Relaxed surfaces of NaK2AlO3 (C2/m)

Miller indices refer to the conventional cell with roughly a = 7.0 Å, b = 10.4 Å, c = 6.2 Å, beta = 103.5°. A slab's termination, or an adsorbate's site, needn't be the most stable one. Unless it was free, the lattice is the bulk crystal's, which may come from another functional.

A (11-1) slab (6 Al, 12 K, 6 Na and 18 O atoms), relaxed in r2SCAN:
42
Lattice="6.3329 0 0 3.1067 7.6635 0 0 0 27.4494" pbc="T T F"
K 5.705 7.302 7.678
K 5.82 1.078 7.941
O 4.077 3.149 8.011
Na 7.834 4.291 8.286
O 3.426 6.127 8.317
Al 4.342 4.726 8.863
O 1.539 2.098 9.179
O 5.993 5.185 9.254
Al 3.236 2.451 9.445
O 4.109 1.091 10.115
O 3.517 4.016 10.341
Na 5.945 2.626 10.514
K 8.132 6.329 10.508
K 4.866 7.501 10.506
K 2.119 3.654 12.391
K 5.11 4.96 12.379
Na 4.098 0.871 12.572
O 3.452 7.263 12.565
O 6.055 2.513 12.852
Al 0.576 1.134 13.508
O 7.214 6.178 13.479
Al 8.863 6.529 13.941
O 2.225 1.485 13.97
O 3.385 5.151 14.597
O 5.988 0.401 14.885
Na 5.342 6.793 14.877
K 4.329 2.704 15.07
K 7.32 4.009 15.058
K 4.574 0.163 16.944
K 1.308 1.334 16.941
Na 3.495 5.038 16.935
O 5.922 3.648 17.109
O 5.331 6.572 17.335
Al 6.203 5.213 18.004
O 3.446 2.479 18.196
O 7.9 5.565 18.271
Al 5.097 2.938 18.586
O 6.014 1.536 19.132
Na 1.606 3.372 19.163
O 5.362 4.514 19.438
K 3.62 6.586 19.508
K 3.735 0.361 19.771

A (001) slab (8 Al, 16 K, 8 Na and 24 O atoms), relaxed in r2SCAN:
56
Lattice="6.9194 0 0 0 10.6087 0 0 0 27.5669" pbc="T T F"
K 0.472 2.144 8.124
K 0.472 8.465 8.124
K 3.353 0 8.635
K 6.266 5.304 8.864
O 5.274 1.472 9.435
O 5.274 9.137 9.435
O 0.905 0 9.568
O 1.397 3.855 9.608
O 1.397 6.754 9.608
O 4.013 5.304 9.831
Al 6.031 0 9.982
Al 2.233 5.304 10.115
Na 3.538 2.736 10.533
Na 3.538 7.873 10.533
Na 6.889 2.685 11.015
Na 6.889 7.924 11.015
Al 1.262 0 11.397
Al 4.397 5.304 11.596
O 6.414 0 11.739
O 2.617 5.304 11.931
O 1.998 1.459 11.986
O 1.998 9.149 11.986
O 5.174 3.846 12.187
O 5.174 6.762 12.187
K 4.099 0 12.693
K 0.353 5.304 12.987
K 2.879 3.248 13.649
K 2.879 7.361 13.649
K 6.267 2.056 13.918
K 6.267 8.552 13.918
K 1.874 0 14.58
K 5.047 5.304 14.874
O 3.972 1.458 15.38
O 3.972 9.151 15.38
O 6.529 0 15.636
O 0.229 3.845 15.581
O 0.229 6.764 15.581
O 2.732 5.304 15.828
Al 4.75 0 15.971
Al 0.965 5.304 16.169
Na 2.258 2.619 16.552
Na 2.258 7.989 16.552
Na 5.608 2.568 17.034
Na 5.608 8.04 17.034
Al 6.913 0 17.452
Al 3.115 5.304 17.584
O 5.133 0 17.736
O 0.83 1.449 17.959
O 1.322 5.304 17.999
O 0.83 9.159 17.959
O 3.873 3.832 18.132
O 3.873 6.776 18.132
K 2.881 0 18.702
K 5.793 5.304 18.932
K 1.755 3.16 19.443
K 1.755 7.448 19.443

A (20-1) slab (8 Al, 16 K, 8 Na and 24 O atoms), relaxed in r2SCAN:
56
Lattice="8.3149 0 0 1.5472 8.1697 0 0 0 28.5349" pbc="T T F"
K 8.882 4.961 8.128
K 6.531 7.813 8.131
O 9.355 7.751 8.341
O 2.531 0.16 8.536
O 0.624 2.457 8.538
Al 0.879 0.729 8.726
K 3.21 2.664 9.008
Na 6.939 2.042 9.948
Na 3.298 6.441 9.947
Al 9.056 7.5 10.117
O 0.54 0.444 10.516
O 9.422 5.855 10.586
O 7.509 8.167 10.588
K 3.398 0.175 11.191
K 0.803 3.304 11.191
O 3.481 2.887 11.595
O 6.429 3.386 11.619
O 4.524 5.689 11.619
Al 4.846 4.016 11.993
K 7.209 5.969 12.078
Na 5.729 1.251 12.77
Na 2.295 5.394 12.769
K 0.684 0.567 12.956
Al 3.196 2.649 13.397
O 3.478 0.982 13.835
O 1.611 3.236 13.835
O 4.544 3.765 13.785
K 7.263 3.457 14.269
K 4.75 6.495 14.266
O 6.988 0.8 14.7
O 2.088 6.716 14.7
O 7.469 6.186 14.75
Al 8.817 7.302 15.137
K 1.467 1.215 15.579
Na 4.737 0.531 15.765
Na 1.403 4.558 15.766
K 4.805 3.983 16.456
Al 7.167 5.936 16.542
O 7.49 4.263 16.916
O 5.584 6.566 16.916
O 8.533 7.065 16.94
K 7.068 1.607 17.343
K 2.896 6.647 17.343
O 4.504 1.785 17.947
O 2.591 4.096 17.949
O 1.611 1.338 18.019
Al 2.958 2.452 18.418
Na 8.715 3.51 18.588
Na 5.074 7.91 18.587
K 8.803 7.287 19.526
Al 1.272 1.053 19.809
O 7.935 1.622 19.999
O 3.075 7.494 19.997
O 2.658 2.201 20.194
K 5.483 2.139 20.404
K 3.132 4.99 20.407
